Relaxed structures: In0.6875Ga0.3125As/In0.0625Al0.9375As on In0.5Al0.5As(001)

Each layer is strained to the substrate's lattice, and an alloy is one quasirandom cell.

Bulk In0.0625Al0.9375As, strained in its (001) plane (In0.0625Al0.9375As), relaxed in r2SCAN+rVV10:
{"group": "P-4m2", "cell": {"a": 8.31, "c": 11.001}, "sites": [["Al", "1b", 0.5, 0.5, 0], ["Al", "1c", 0.5, 0.5, 0.5], ["Al", "1d", 0, 0, 0.5], ["Al", "2g", 0, 0.5, 0.4995], ["Al", "2g", 0, 0.5, 0.9999], ["Al", "8l", 0.2517, 0.2518, 0.2522], ["As", "4j", 0, 0.2499, 0.375], ["As", "4j", 0, 0.2617, 0.8672], ["As", "4k", 0.25, 0.5, 0.1252], ["As", "4k", 0.2513, 0.5, 0.6228], ["In", "1a", 0, 0, 0]]}

A superlattice of the two layers (22 Al, 48 As, 6 Ga and 20 In atoms), relaxed in r2SCAN:
96
Lattice="8.3099 0 0 0 8.3099 0 0 0 34.5977" pbc="T T T"
Ga 4.153 0.004 0.737
In 0.006 4.15 0.712
In 0.005 0.005 0.772
In 4.151 4.15 0.763
As 2.197 0.005 2.234
As 6.116 0.016 2.217
As 6.247 4.139 2.275
As 2.064 4.152 2.294
In 2.118 2.075 3.847
In 6.193 2.074 3.844
In 2.121 6.238 3.834
In 6.195 6.237 3.788
As 8.291 6.247 5.316
As 8.309 2.067 5.364
As 4.183 6.133 5.438
As 4.157 2.184 5.485
Ga 4.174 4.181 6.926
In 8.284 4.178 6.908
In 4.177 8.294 6.903
In 8.281 8.29 6.906
As 6.126 4.156 8.445
As 2.177 4.254 8.356
As 2.075 8.215 8.413
As 6.228 0.004 8.504
In 2.106 2.085 9.831
Ga 6.19 2.077 9.842
Ga 2.114 6.234 9.82
Ga 6.2 6.235 9.83
As 0.003 6.209 11.13
As 8.206 2.099 11.222
As 4.156 6.326 11.241
As 4.245 1.979 11.331
In 4.175 4.177 12.737
In 8.291 8.284 12.732
In 8.286 4.181 12.771
Ga 4.177 8.285 12.756
As 2.172 8.305 14.195
As 6.14 8.281 14.241
As 2.095 4.154 14.278
As 6.211 4.174 14.327
In 2.123 2.061 15.814
In 6.189 2.058 15.828
In 2.124 6.244 15.82
In 6.188 6.244 15.875
As 0.005 2.157 17.338
As 0.016 6.15 17.357
As 4.151 2.065 17.474
As 4.14 6.241 17.494
In 0.006 0.003 18.809
Al 4.151 0.002 18.831
Al 0.006 4.149 18.769
Al 4.151 4.149 18.81
As 2.07 4.15 20.169
As 6.242 4.152 20.159
As 2.171 0.002 20.275
As 6.141 0.001 20.263
Al 2.09 2.096 21.569
Al 6.223 2.096 21.56
Al 2.09 6.211 21.562
Al 6.223 6.212 21.557
As -0.001 2.078 22.907
As 4.158 2.089 22.927
As 0 6.231 22.904
As 4.158 6.219 22.924
Al 0 4.155 24.263
Al 4.157 4.155 24.268
Al 0 8.309 24.268
Al 4.157 8.309 24.273
As 2.076 0 25.636
As 6.237 0 25.637
As 2.088 4.155 25.605
As 6.224 4.155 25.607
Al 2.091 2.096 26.974
Al 6.222 2.096 26.974
Al 2.091 6.214 26.973
Al 6.222 6.214 26.974
As 0.001 2.186 28.287
As 0.001 6.124 28.286
As 4.156 2.083 28.352
As 4.156 6.227 28.351
In 0.001 -0.001 29.72
Al 4.157 -0.001 29.707
Al 4.156 4.156 29.725
Al 0.001 4.156 29.759
As 2.1 4.157 31.117
As 6.212 4.156 31.119
As 2.183 8.308 31.155
As 6.129 8.309 31.157
Al 2.113 2.072 32.479
Al 6.199 2.072 32.484
Al 2.113 6.238 32.486
Al 6.199 6.238 32.489
As 0.004 2.061 33.75
As 0.002 6.25 33.76
As 4.152 2 33.873
As 4.154 6.31 33.882
